Relaxed structures: In0.9375Ga0.0625As0.9375Sb0.0625/In0.625Al0.375As0.75Sb0.25 on InAs(001)

Each layer is strained to the substrate's lattice, and an alloy is one quasirandom cell.

Bulk In0.625Al0.375As0.75Sb0.25, strained in its (001) plane (6 Al, 12 As, 10 In and 4 Sb atoms), relaxed in r2SCAN+rVV10:
32
Lattice="8.6069 0 0 0 8.6069 0 0 0 11.9709" pbc="T T T"
In 0.031 8.577 0.615
In 8.594 4.339 0.714
In 4.239 8.566 0.791
In 4.325 4.349 0.894
As 2.094 0.002 2.299
As 2.111 4.305 2.253
As 6.501 4.412 2.361
Sb 6.487 8.508 2.413
In 2.135 2.199 3.8
In 2.133 6.411 3.797
In 6.465 2.271 3.901
Al 6.47 6.318 3.904
As 4.379 6.318 5.269
As 8.528 6.311 5.271
As 0.033 2.277 5.38
As 4.267 2.272 5.382
In 0.04 8.567 6.65
In 4.258 8.566 6.71
Al 0.001 4.329 6.754
Al 4.308 4.332 6.782
As 2.127 4.417 8.064
As 6.492 4.312 8.158
As 2.117 8.502 8.235
Sb 6.486 0.01 8.354
In 2.075 2.209 9.572
Al 2.048 6.405 9.556
Al 6.567 2.312 9.669
Al 6.564 6.313 9.663
As 0.033 6.407 11.021
Sb 4.273 6.407 11.025
Sb 4.383 2.199 11.145
As 8.541 2.201 11.13

A superlattice of the two layers (7 Al, 42 As, 1 Ga, 40 In and 6 Sb atoms), relaxed in r2SCAN:
96
Lattice="8.6069 0 0 0 8.6069 0 0 0 36.2293" pbc="T T T"
In 0.007 4.321 0.827
In 4.291 4.325 0.761
In 4.323 8.579 0.755
In 8.58 8.579 0.861
As 2.171 4.325 2.307
As 6.431 4.306 2.295
As 2.19 8.577 2.312
As 6.409 8.595 2.359
In 2.197 2.158 3.8
In 6.406 2.174 3.83
In 2.184 6.443 3.862
In 6.418 6.425 3.856
As 0.006 2.149 5.251
As 8.604 6.456 5.322
As 4.294 2.248 5.415
As 4.302 6.357 5.438
In -0.001 0.031 6.793
In 4.301 0.004 6.848
In 0.002 4.272 6.787
Ga 4.3 4.298 6.838
As 2.231 4.28 8.233
As 6.374 4.278 8.228
As 2.128 0.024 8.329
As 6.475 0.025 8.324
In 2.169 2.18 9.846
In 6.436 2.178 9.842
In 2.085 6.428 9.758
In 6.519 6.43 9.753
As 8.604 2.178 11.345
As 8.604 6.434 11.35
As 4.304 2.159 11.394
Sb 4.303 6.457 11.404
In 0.005 0.01 12.859
In 8.597 4.299 12.905
In 4.297 0.099 13.009
In 4.312 4.213 13.015
As 6.496 0.027 14.447
As 2.109 0.035 14.467
As 2.12 4.277 14.46
As 6.485 4.284 14.493
In 2.143 6.45 15.941
In 6.489 2.136 16.018
In 2.115 2.167 16.025
In 6.464 6.478 15.965
As 4.306 2.152 17.5
As 0.011 6.464 17.489
As 4.292 6.469 17.457
As 8.602 2.156 17.579
In 4.334 4.327 18.999
In 8.578 4.34 19.049
In 4.237 8.599 19.008
In 0.063 8.585 19.053
As 2.17 4.307 20.477
As 2.167 0.001 20.625
As 6.437 4.4 20.603
Sb 6.436 8.517 20.707
In 2.171 2.224 22.067
In 2.174 6.386 22.064
In 6.436 2.283 22.174
Al 6.439 6.304 22.155
As 8.528 6.301 23.491
As 0.035 2.282 23.61
As 4.388 6.309 23.561
As 4.268 2.276 23.68
In 0.037 8.563 24.882
Al 0 4.328 24.988
In 4.26 8.562 24.986
Al 4.311 4.33 25.059
As 2.119 4.415 26.304
As 6.502 4.309 26.4
As 2.106 8.5 26.487
Sb 6.498 0.009 26.616
In 2.078 2.216 27.817
Al 2.046 6.393 27.793
Al 6.573 2.324 27.916
Al 6.569 6.298 27.907
As 0.037 6.382 29.252
Sb 4.271 6.373 29.26
Sb 4.387 2.227 29.393
As 8.545 2.223 29.371
In 0.025 8.571 30.762
In -0.001 4.344 30.954
In 4.241 8.56 30.951
In 4.311 4.354 31.159
As 2.082 8.602 32.421
As 2.096 4.304 32.543
Sb 6.497 8.492 32.549
As 6.514 4.422 32.611
In 2.109 2.117 34
In 2.113 6.483 34.004
In 6.487 2.225 34.066
Al 6.487 6.367 34.115
As 4.377 6.449 35.42
As 4.281 2.151 35.5
As 8.527 6.456 35.513
As 0.014 2.14 35.593
